Relaxed structures from a DFT study of these cases:
- trichloro(cyclopentadienyl)hafnium adsorbed on a full inhibitor layer of bis(dimethylamino)dimethylsilane (bound by SiMe2(NMe2)2 + H* → SiC4H12N* + C2H7N; 1.7 per nm²) on amorphous HfO2 with 6.7 OH per nm²
- the reaction O-H* + HfCpCl3 → O-Hf(C5H5)Cl2* + HCl (HfCpCl3 = trichloro(cyclopentadienyl)hafnium) at a full inhibitor layer of bis(dimethylamino)dimethylsilane (bound by SiMe2(NMe2)2 + H* → SiC4H12N* + C2H7N; 1.7 per nm²) on amorphous HfO2 with 6.7 OH per nm²
- the reaction O-H* + HfCpCl3 → O-HfCl3* + CpH (HfCpCl3 = trichloro(cyclopentadienyl)hafnium) at a full inhibitor layer of bis(dimethylamino)dimethylsilane (bound by SiMe2(NMe2)2 + H* → SiC4H12N* + C2H7N; 1.7 per nm²) on amorphous HfO2 with 6.7 OH per nm²
- the reaction O-[C4H12NSi]* + HfCpCl3 → O-Hf(C5H5)Cl2* + [C4H12NSi]Cl (HfCpCl3 = trichloro(cyclopentadienyl)hafnium) at a full inhibitor layer of bis(dimethylamino)dimethylsilane (bound by SiMe2(NMe2)2 + H* → SiC4H12N* + C2H7N; 1.7 per nm²) on amorphous HfO2 with 6.7 OH per nm²
- trichloro(cyclopentadienyl)hafnium adsorbed on a full inhibitor layer of bis(dimethylamino)dimethylsilane (bound by SiMe2(NMe2)2 + H* → SiC4H12N* + C2H7N; 1.7 per nm²), less one molecule per cell, on amorphous HfO2 with 6.7 OH per nm²
- the reaction O-H* + HfCpCl3 → O-HfCl3* + CpH (HfCpCl3 = trichloro(cyclopentadienyl)hafnium) at a full inhibitor layer of bis(dimethylamino)dimethylsilane (bound by SiMe2(NMe2)2 + H* → SiC4H12N* + C2H7N; 1.7 per nm²), less one molecule per cell, on amorphous HfO2 with 6.7 OH per nm²
- the reaction O-H* + HfCpCl3 → O-Hf(C5H5)Cl2* + HCl (HfCpCl3 = trichloro(cyclopentadienyl)hafnium) at a full inhibitor layer of bis(dimethylamino)dimethylsilane (bound by SiMe2(NMe2)2 + H* → SiC4H12N* + C2H7N; 1.7 per nm²), less one molecule per cell, on amorphous HfO2 with 6.7 OH per nm²
- the reaction O-[C4H12NSi]* + HfCpCl3 → O-Hf(C5H5)Cl2* + [C4H12NSi]Cl (HfCpCl3 = trichloro(cyclopentadienyl)hafnium) at a full inhibitor layer of bis(dimethylamino)dimethylsilane (bound by SiMe2(NMe2)2 + H* → SiC4H12N* + C2H7N; 1.7 per nm²), less one molecule per cell, on amorphous HfO2 with 6.7 OH per nm²

They can include metastable forms and reference structures, such as a clean host or a free molecule. Learned potentials proposed many of the starting structures, and made any amorphous part.

A slab (C9Cl3H30Hf29NO63Si), relaxed in r2SCAN+rVV10 with the first 49 atoms held:
136
Lattice="11.0452 0 0 -0.3012 10.8186 0 0 0 30" pbc="T T F"
H 3.936 6.808 6
O 4.147 7.473 6.655
H 0.503 1.544 7.021
H 2.618 3.776 7.005
O 1.034 0.885 7.479
O 1.971 3.436 7.627
H 6.892 8.544 7.691
O 1.544 9.102 7.87
O 9.528 8.735 8.066
Hf 3.057 7.979 8.209
H 4.377 10.627 8.22
O 2.018 6.307 8.3
O 4.565 9.685 8.312
O 6.901 8.257 8.61
Hf -0.088 9.996 8.559
O 10.165 4.413 8.75
Hf 2.333 1.742 8.914
O 4.261 1.958 8.916
Hf 1.026 4.792 8.981
H 6.879 6.044 8.958
O 9.872 0.572 9.287
O 6.962 5.309 9.578
O 7.571 2.533 9.751
Hf 8.725 8.243 9.782
O 1.72 0.124 9.932
Hf 5.617 9.168 10.042
O 1.548 3.061 10.13
Hf 8.717 4.309 10.109
O 3.958 7.954 10.117
Hf 5.618 2.347 10.356
O 9.403 6.454 10.389
O 10.53 9.066 10.431
O 5.564 0.263 10.567
Hf 8.797 1.012 10.78
O 7.66 9.826 10.836
O 0.983 5.385 10.872
O 5.046 4.194 10.951
O 6.887 7.56 10.973
O 9.74 2.813 11.216
Hf 6.206 5.764 11.69
O 1.466 8.172 11.661
Hf 0.733 10.249 11.7
Hf -0.152 6.857 11.828
Hf 0.517 3.438 11.92
O 7.726 4.499 11.956
O 4.279 2.079 12.061
O 6.846 1.814 12.203
Hf 3.387 7.977 12.179
O 5.192 9.052 12.168
O 9.956 0.178 12.266
O 0.972 1.491 12.329
O 4.167 6.122 12.351
O 2.796 10.199 12.515
Hf 5.195 0.319 12.628
O 10.321 5.07 12.629
Hf 7.349 8.684 12.747
Hf 4.03 3.945 12.821
O 9.386 8.092 12.788
O 2.063 3.988 13.164
O 6.732 6.884 13.467
O 6.721 10.467 13.482
Hf 7.472 3.146 13.615
O 5.8 4.311 13.594
O 0.434 9.88 13.731
Hf 10.771 1.068 13.99
O 0.402 6.953 13.986
O -0.069 3.165 14.24
O 2.968 8.115 14.239
O 8.844 1.751 14.304
O 4.509 0.059 14.51
Hf 10.262 5.176 14.613
Hf 10.077 8.608 14.696
Hf 2.298 10.144 14.672
O 8.308 4.717 14.826
O 7.913 8.74 14.846
O 3.871 2.788 14.881
H 5.755 4.932 14.893
O 1.597 1.242 14.955
O 6.496 1.876 15.023
Hf 1.869 3.324 15.138
O 3.207 5.227 15.122
Hf 7.863 0.166 15.16
O 9.581 10.509 15.349
Hf 7.463 6.669 15.391
Hf 1.99 6.793 15.415
O 9.502 6.865 15.644
O 0.787 5.085 15.833
O 5.855 5.371 15.819
Hf 4.815 1.392 16.017
O 1.089 8.86 16.055
O 2.898 10.706 16.64
O 6.479 0.044 16.733
Hf 4.244 4.783 16.9
O 6.954 7.44 17.137
O 2.513 3.539 17.171
O 3.114 6.652 17.182
H 6.034 10.061 17.262
O 5.094 2.916 17.4
H 8.257 3.1 17.571
Cl 0.218 1.129 17.715
H 6.315 7.021 17.727
H 2.507 2.82 17.818
H 7.838 4.804 17.788
Hf 1.386 10.044 17.816
H 0.541 6.902 17.934
H 3.39 7.228 17.904
H 5.854 3.054 18.114
H 9.487 8.548 18.088
C 8.052 3.874 18.319
O 5.093 5.46 18.588
C 0.463 7.764 18.581
C 10.397 8.624 18.67
H 8.955 4.021 18.922
N 6.899 3.495 19.143
Cl 4.971 8.985 19.175
H 7.525 1.496 19.287
H 4.175 10.07 19.332
Cl 3.216 0.683 19.396
C 1.447 8.21 19.497
H 7.707 6.614 19.695
H 2.389 7.732 19.72
C 10.664 9.572 19.688
Si 5.967 4.852 19.828
C 7.188 2.305 19.945
H 10.011 10.375 19.988
C 0.899 9.32 20.203
H 6.289 1.967 20.458
C 7.118 6.149 20.49
H 7.977 2.486 20.687
H 4.236 3.333 20.726
H 6.557 6.944 20.986
H 1.391 9.873 20.984
C 4.841 4.151 21.125
H 7.813 5.726 21.221
H 4.158 4.931 21.469
H 5.383 3.779 21.996

A slab (C9Cl2H29Hf29NO63Si), relaxed in r2SCAN+rVV10 with the first 49 atoms held:
134
Lattice="11.0452 0 0 -0.3012 10.8186 0 0 0 30" pbc="T T F"
H 3.936 6.808 6
O 4.147 7.473 6.655
H 0.503 1.544 7.021
H 2.618 3.776 7.005
O 1.034 0.885 7.479
O 1.971 3.436 7.627
H 6.892 8.544 7.691
O 1.544 9.102 7.87
O 9.528 8.735 8.066
Hf 3.057 7.979 8.209
H 4.377 10.627 8.22
O 2.018 6.307 8.3
O 4.565 9.685 8.312
O 6.901 8.257 8.61
Hf -0.088 9.996 8.559
O 10.165 4.413 8.75
Hf 2.333 1.742 8.914
O 4.261 1.958 8.916
Hf 1.026 4.792 8.981
H 6.879 6.044 8.958
O 9.872 0.572 9.287
O 6.962 5.309 9.578
O 7.571 2.533 9.751
Hf 8.725 8.243 9.782
O 1.72 0.124 9.932
Hf 5.617 9.168 10.042
O 1.548 3.061 10.13
Hf 8.717 4.309 10.109
O 3.958 7.954 10.117
Hf 5.618 2.347 10.356
O 9.403 6.454 10.389
O 10.53 9.066 10.431
O 5.564 0.263 10.567
Hf 8.797 1.012 10.78
O 7.66 9.826 10.836
O 0.983 5.385 10.872
O 5.046 4.194 10.951
O 6.887 7.56 10.973
O 9.74 2.813 11.216
Hf 6.206 5.764 11.69
O 1.466 8.172 11.661
Hf 0.733 10.249 11.7
Hf -0.152 6.857 11.828
Hf 0.517 3.438 11.92
O 7.726 4.499 11.956
O 4.279 2.079 12.061
O 6.846 1.814 12.203
Hf 3.387 7.977 12.179
O 5.192 9.052 12.168
O 9.96 0.169 12.269
O 0.98 1.486 12.345
O 4.172 6.121 12.346
O 2.789 10.201 12.518
Hf 5.187 0.321 12.622
O 10.317 5.072 12.622
Hf 7.342 8.698 12.737
Hf 4.034 3.952 12.827
O 9.38 8.096 12.777
O 2.067 3.98 13.146
O 6.727 6.892 13.472
O 6.717 10.476 13.474
Hf 7.471 3.136 13.624
O 5.806 4.306 13.599
O 0.44 9.875 13.756
Hf 10.772 1.066 14
O 0.383 6.964 13.984
O -0.077 3.167 14.22
O 2.989 8.111 14.222
O 8.848 1.741 14.302
O 4.512 0.052 14.496
Hf 10.247 5.18 14.602
Hf 10.056 8.605 14.677
Hf 2.308 10.141 14.699
O 8.3 4.711 14.823
O 7.924 8.762 14.82
O 3.871 2.76 14.899
H 5.781 4.888 14.915
O 1.544 1.243 15.037
O 6.513 1.871 15.052
Hf 1.869 3.317 15.12
O 3.24 5.201 15.072
Hf 7.863 0.161 15.159
Hf 7.423 6.679 15.38
Hf 2.014 6.764 15.384
O 9.597 10.516 15.399
O 9.465 6.869 15.637
O 0.789 5.083 15.795
O 5.879 5.32 15.844
Hf 4.81 1.349 16.033
O 1.223 8.779 16.072
O 2.955 10.722 16.635
O 6.167 10.797 16.714
Hf 4.23 4.74 16.89
O 6.756 7.609 17.002
O 2.479 3.565 17.137
H 6.004 9.928 17.118
O 3.08 6.564 17.168
O 5.035 2.846 17.467
H 8.174 2.909 17.625
H 7.718 4.608 17.597
H 6.171 7.184 17.643
H 2.373 2.81 17.745
H 9.582 8.748 17.727
H 0.282 6.698 17.817
H 3.358 7.158 17.885
Hf 1.691 9.676 17.901
H 5.773 2.996 18.177
C 7.99 3.785 18.26
C 10.406 8.64 18.419
C 0.272 7.556 18.476
Cl 1.39 1.143 18.596
O 5.086 5.445 18.555
H 8.922 4.038 18.779
Cl 3.862 9.062 18.884
N 6.893 3.512 19.192
H 7.832 6.605 19.425
H 7.436 1.507 19.512
C 10.707 9.513 19.482
C 1.147 7.78 19.552
H 10.194 10.433 19.706
Si 6.021 4.944 19.791
H 1.96 7.137 19.85
C 7.235 2.414 20.094
C 0.786 9.005 20.168
C 7.213 6.285 20.267
H 6.669 7.166 20.62
H 8.127 2.634 20.694
H 6.405 2.206 20.768
H 4.304 3.572 20.929
H 1.278 9.463 21.013
H 7.88 5.962 21.07
C 4.958 4.4 21.213
H 4.318 5.233 21.516
H 5.536 4.096 22.088

A slab (C4H25Hf28NO63Si), relaxed in r2SCAN+rVV10 with the first 49 atoms held:
122
Lattice="11.0452 0 0 -0.3012 10.8186 0 0 0 30" pbc="T T F"
H 3.936 6.808 6
O 4.147 7.473 6.655
H 0.503 1.544 7.021
H 2.618 3.776 7.005
O 1.034 0.885 7.479
O 1.971 3.436 7.627
H 6.892 8.544 7.691
O 1.544 9.102 7.87
O 9.528 8.735 8.066
Hf 3.057 7.979 8.209
H 4.377 10.627 8.22
O 2.018 6.307 8.3
O 4.565 9.685 8.312
O 6.901 8.257 8.61
Hf -0.088 9.996 8.559
O 10.165 4.413 8.75
Hf 2.333 1.742 8.914
O 4.261 1.958 8.916
Hf 1.026 4.792 8.981
H 6.879 6.044 8.958
O 9.872 0.572 9.287
O 6.962 5.309 9.578
O 7.571 2.533 9.751
Hf 8.725 8.243 9.782
O 1.72 0.124 9.932
Hf 5.617 9.168 10.042
O 1.548 3.061 10.13
Hf 8.717 4.309 10.109
O 3.958 7.954 10.117
Hf 5.618 2.347 10.356
O 9.403 6.454 10.389
O 10.53 9.066 10.431
O 5.564 0.263 10.567
Hf 8.797 1.012 10.78
O 7.66 9.826 10.836
O 0.983 5.385 10.872
O 5.046 4.194 10.951
O 6.887 7.56 10.973
O 9.74 2.813 11.216
Hf 6.206 5.764 11.69
O 1.466 8.172 11.661
Hf 0.733 10.249 11.7
Hf -0.152 6.857 11.828
Hf 0.517 3.438 11.92
O 7.726 4.499 11.956
O 4.279 2.079 12.061
O 6.846 1.814 12.203
Hf 3.387 7.977 12.179
O 5.192 9.052 12.168
O 9.958 0.163 12.264
O 0.982 1.479 12.341
O 4.175 6.114 12.333
O 2.796 10.177 12.546
Hf 5.151 0.299 12.635
O 10.298 5.04 12.599
Hf 7.388 8.703 12.739
Hf 4.03 3.998 12.778
O 9.411 8.092 12.79
O 2.086 3.888 13.155
O 6.744 6.889 13.466
O 6.692 10.461 13.484
Hf 7.485 3.129 13.606
O 5.783 4.261 13.606
O 0.454 9.905 13.731
O 0.393 6.872 13.923
Hf 10.791 1.063 13.991
O -0.069 3.157 14.228
O 3.018 8.108 14.243
O 8.865 1.729 14.258
O 4.434 0.141 14.529
Hf 10.226 5.156 14.584
O 8.283 4.703 14.803
Hf 10.161 8.599 14.752
O 7.95 8.77 14.827
Hf 2.255 10.087 14.761
H 5.798 4.892 14.907
O 3.206 5.2 15.018
Hf 7.913 0.135 15.135
O 1.573 1.225 15.072
O 6.57 1.875 15.087
Hf 1.864 3.325 15.149
O 3.902 2.859 15.229
Hf 7.418 6.707 15.366
Hf 1.934 6.802 15.377
O 9.631 10.523 15.396
O 9.456 6.845 15.624
O 0.749 5.051 15.825
O 5.877 5.331 15.833
O 0.999 8.618 15.867
Hf 4.932 1.342 16.084
O 3.114 10.693 16.709
O 6.242 10.703 16.696
Hf 4.202 4.645 16.787
O 6.581 7.723 16.898
H 6.142 9.764 16.952
O 2.35 3.589 17.239
O 2.977 6.439 17.179
H 5.964 7.223 17.448
H 2.499 10.78 17.443
O 5.013 2.789 17.57
H 1.673 4.191 17.57
H 7.885 4.354 17.686
H 3.155 6.928 17.986
H 8.132 6.035 18.2
H 5.425 2.896 18.49
O 5.034 5.429 18.486
C 7.91 5.023 18.552
H 8.742 4.727 19.194
Si 6.276 5.039 19.45
H 7.896 2.592 19.735
N 5.963 3.377 19.98
H 6.727 1.478 20.447
C 7.057 2.522 20.425
H 3.965 3.833 20.436
H 6.537 7.22 20.566
H 4.43 2.158 20.755
C 4.771 3.197 20.806
C 6.334 6.201 20.905
H 7.411 2.779 21.434
H 5.383 6.214 21.441
H 7.119 5.926 21.614
H 4.955 3.442 21.861

A slab (C9Cl3H30Hf29NO63Si), relaxed in r2SCAN+rVV10 with the first 49 atoms held:
136
Lattice="11.0452 0 0 -0.3012 10.8186 0 0 0 30" pbc="T T F"
H 3.936 6.808 6
O 4.147 7.473 6.655
H 0.503 1.544 7.021
H 2.618 3.776 7.005
O 1.034 0.885 7.479
O 1.971 3.436 7.627
H 6.892 8.544 7.691
O 1.544 9.102 7.87
O 9.528 8.735 8.066
Hf 3.057 7.979 8.209
H 4.377 10.627 8.22
O 2.018 6.307 8.3
O 4.565 9.685 8.312
O 6.901 8.257 8.61
Hf -0.088 9.996 8.559
O 10.165 4.413 8.75
Hf 2.333 1.742 8.914
O 4.261 1.958 8.916
Hf 1.026 4.792 8.981
H 6.879 6.044 8.958
O 9.872 0.572 9.287
O 6.962 5.309 9.578
O 7.571 2.533 9.751
Hf 8.725 8.243 9.782
O 1.72 0.124 9.932
Hf 5.617 9.168 10.042
O 1.548 3.061 10.13
Hf 8.717 4.309 10.109
O 3.958 7.954 10.117
Hf 5.618 2.347 10.356
O 9.403 6.454 10.389
O 10.53 9.066 10.431
O 5.564 0.263 10.567
Hf 8.797 1.012 10.78
O 7.66 9.826 10.836
O 0.983 5.385 10.872
O 5.046 4.194 10.951
O 6.887 7.56 10.973
O 9.74 2.813 11.216
Hf 6.206 5.764 11.69
O 1.466 8.172 11.661
Hf 0.733 10.249 11.7
Hf -0.152 6.857 11.828
Hf 0.517 3.438 11.92
O 7.726 4.499 11.956
O 4.279 2.079 12.061
O 6.846 1.814 12.203
Hf 3.387 7.977 12.179
O 5.192 9.052 12.168
O 9.99 0.167 12.241
O 4.181 6.118 12.348
O 1.009 1.494 12.351
Hf 5.147 0.294 12.631
O 10.29 5.04 12.598
O 2.798 10.185 12.551
Hf 7.383 8.7 12.744
Hf 4.046 3.966 12.817
O 9.41 8.106 12.785
O 2.082 3.985 13.165
O 6.755 6.886 13.474
O 6.695 10.466 13.478
Hf 7.486 3.148 13.589
O 5.798 4.294 13.634
O 0.46 9.914 13.73
O 0.381 6.873 13.913
Hf 10.793 1.067 13.982
O 8.86 1.726 14.209
O -0.061 3.154 14.211
O 3.018 8.121 14.242
O 4.461 0.11 14.535
Hf 10.228 5.148 14.584
Hf 10.155 8.608 14.74
O 8.287 4.698 14.815
O 7.944 8.771 14.831
Hf 2.259 10.092 14.769
O 3.874 2.799 14.982
H 5.785 4.887 15.01
Hf 7.909 0.151 15.127
O 1.55 1.232 15.096
O 6.582 1.905 15.092
Hf 1.882 3.323 15.124
O 3.257 5.244 15.124
Hf 1.912 6.813 15.346
Hf 7.436 6.701 15.375
O 9.624 10.526 15.375
O 9.469 6.85 15.607
O 0.761 5.027 15.81
O 5.878 5.353 15.919
O 0.994 8.629 15.855
Hf 4.894 1.423 16.011
H 8.667 2.331 16.628
O 6.207 10.731 16.666
O 3.115 10.758 16.703
Hf 4.169 4.863 16.927
O 6.64 7.73 16.923
H 6.068 9.786 16.873
H 10.35 2.334 17.156
O 2.446 3.582 17.218
O 2.818 6.539 17.199
C 9.331 2.077 17.46
O 5.059 2.961 17.495
H 6.078 7.214 17.514
H 2.519 10.814 17.456
H 1.724 4.134 17.551
H 9.324 1.002 17.652
H 2.703 7.06 18.007
H 5.868 2.974 18.063
Cl 8.789 5.056 18.33
O 4.843 5.745 18.664
H 7.394 0.606 18.879
Si 8.824 3.069 18.931
H 5.855 9.289 19.125
H 7.532 7.222 19.3
N 7.195 2.65 19.387
H 5.884 1.034 19.673
C 6.962 1.227 19.66
H -0.01 3.235 20.008
Cl 2.62 7.928 19.966
C 6.039 8.703 20.014
C 6.923 7.603 20.104
H 6.725 4.522 20.199
C 10.033 2.952 20.334
Hf 4.636 6.685 20.299
H 5.499 3.278 20.447
C 6.573 3.468 20.426
H 7.365 0.918 20.635
H 10.083 1.926 20.71
H 9.757 3.604 21.164
C 5.432 8.886 21.285
H 6.973 3.257 21.428
C 6.829 7.082 21.418
H 4.688 9.629 21.528
H 7.37 6.231 21.806
Cl 3.956 5.103 21.921
C 5.918 7.888 22.149
H 5.614 7.725 23.171

A slab (C5Cl2H18Hf29O63), relaxed in r2SCAN+rVV10 with the first 49 atoms held:
117
Lattice="11.0452 0 0 -0.3012 10.8186 0 0 0 30" pbc="T T F"
H 3.936 6.808 6
O 4.147 7.473 6.655
H 0.503 1.544 7.021
H 2.618 3.776 7.005
O 1.034 0.885 7.479
O 1.971 3.436 7.627
H 6.892 8.544 7.691
O 1.544 9.102 7.87
O 9.528 8.735 8.066
Hf 3.057 7.979 8.209
H 4.377 10.627 8.22
O 2.018 6.307 8.3
O 4.565 9.685 8.312
O 6.901 8.257 8.61
Hf -0.088 9.996 8.559
O 10.165 4.413 8.75
Hf 2.333 1.742 8.914
O 4.261 1.958 8.916
Hf 1.026 4.792 8.981
H 6.879 6.044 8.958
O 9.872 0.572 9.287
O 6.962 5.309 9.578
O 7.571 2.533 9.751
Hf 8.725 8.243 9.782
O 1.72 0.124 9.932
Hf 5.617 9.168 10.042
O 1.548 3.061 10.13
Hf 8.717 4.309 10.109
O 3.958 7.954 10.117
Hf 5.618 2.347 10.356
O 9.403 6.454 10.389
O 10.53 9.066 10.431
O 5.564 0.263 10.567
Hf 8.797 1.012 10.78
O 7.66 9.826 10.836
O 0.983 5.385 10.872
O 5.046 4.194 10.951
O 6.887 7.56 10.973
O 9.74 2.813 11.216
Hf 6.206 5.764 11.69
O 1.466 8.172 11.661
Hf 0.733 10.249 11.7
Hf -0.152 6.857 11.828
Hf 0.517 3.438 11.92
O 7.726 4.499 11.956
O 4.279 2.079 12.061
O 6.846 1.814 12.203
Hf 3.387 7.977 12.179
O 5.192 9.052 12.168
O 9.951 0.16 12.266
O 0.975 1.475 12.337
O 4.175 6.111 12.33
O 2.798 10.173 12.545
Hf 5.149 0.3 12.635
O 10.299 5.035 12.597
Hf 7.389 8.705 12.738
Hf 4.026 4.008 12.768
O 9.409 8.087 12.786
O 2.092 3.854 13.161
O 6.737 6.887 13.461
O 6.686 10.458 13.489
Hf 7.473 3.122 13.618
O 5.766 4.243 13.629
O 0.452 9.9 13.728
O 0.389 6.868 13.918
Hf 10.79 1.061 13.992
O -0.071 3.153 14.236
O 3.024 8.103 14.237
O 8.861 1.728 14.262
O 4.419 0.169 14.526
Hf 10.226 5.152 14.582
O 8.276 4.704 14.801
Hf 10.165 8.591 14.751
O 7.955 8.765 14.82
Hf 2.25 10.08 14.764
H 5.79 4.887 14.953
O 3.207 5.17 15.008
Hf 7.918 0.128 15.139
O 1.576 1.218 15.068
O 6.564 1.857 15.102
Hf 1.862 3.32 15.168
O 3.9 2.844 15.347
Hf 7.417 6.703 15.355
Hf 1.945 6.791 15.373
O 9.634 10.518 15.394
O 9.451 6.838 15.625
O 0.75 5.053 15.818
O 5.874 5.334 15.872
O 1 8.605 15.858
Hf 4.941 1.293 16.113
O 3.14 10.626 16.7
O 6.255 10.676 16.703
Hf 4.183 4.621 16.802
O 6.591 7.738 16.881
H 6.159 9.736 16.961
O 3.021 6.464 17.144
O 2.334 3.595 17.256
H 5.902 7.289 17.383
H 2.627 10.545 17.509
O 5.044 2.761 17.617
H 1.667 4.165 17.656
H 3.135 6.994 17.944
H 5.443 2.875 18.482
O 4.943 5.28 18.578
H 7.926 5.612 18.738
H 7.462 8.173 19.327
C 7.664 5.997 19.712
Cl 4.07 8.19 19.781
C 7.418 7.352 20.026
Hf 5.241 6.148 20.216
C 7.442 5.23 20.882
H 7.532 4.157 20.969
C 7.073 7.426 21.402
Cl 3.936 4.926 21.754
C 7.092 6.12 21.93
H 6.807 8.326 21.937
H 6.841 5.835 22.94
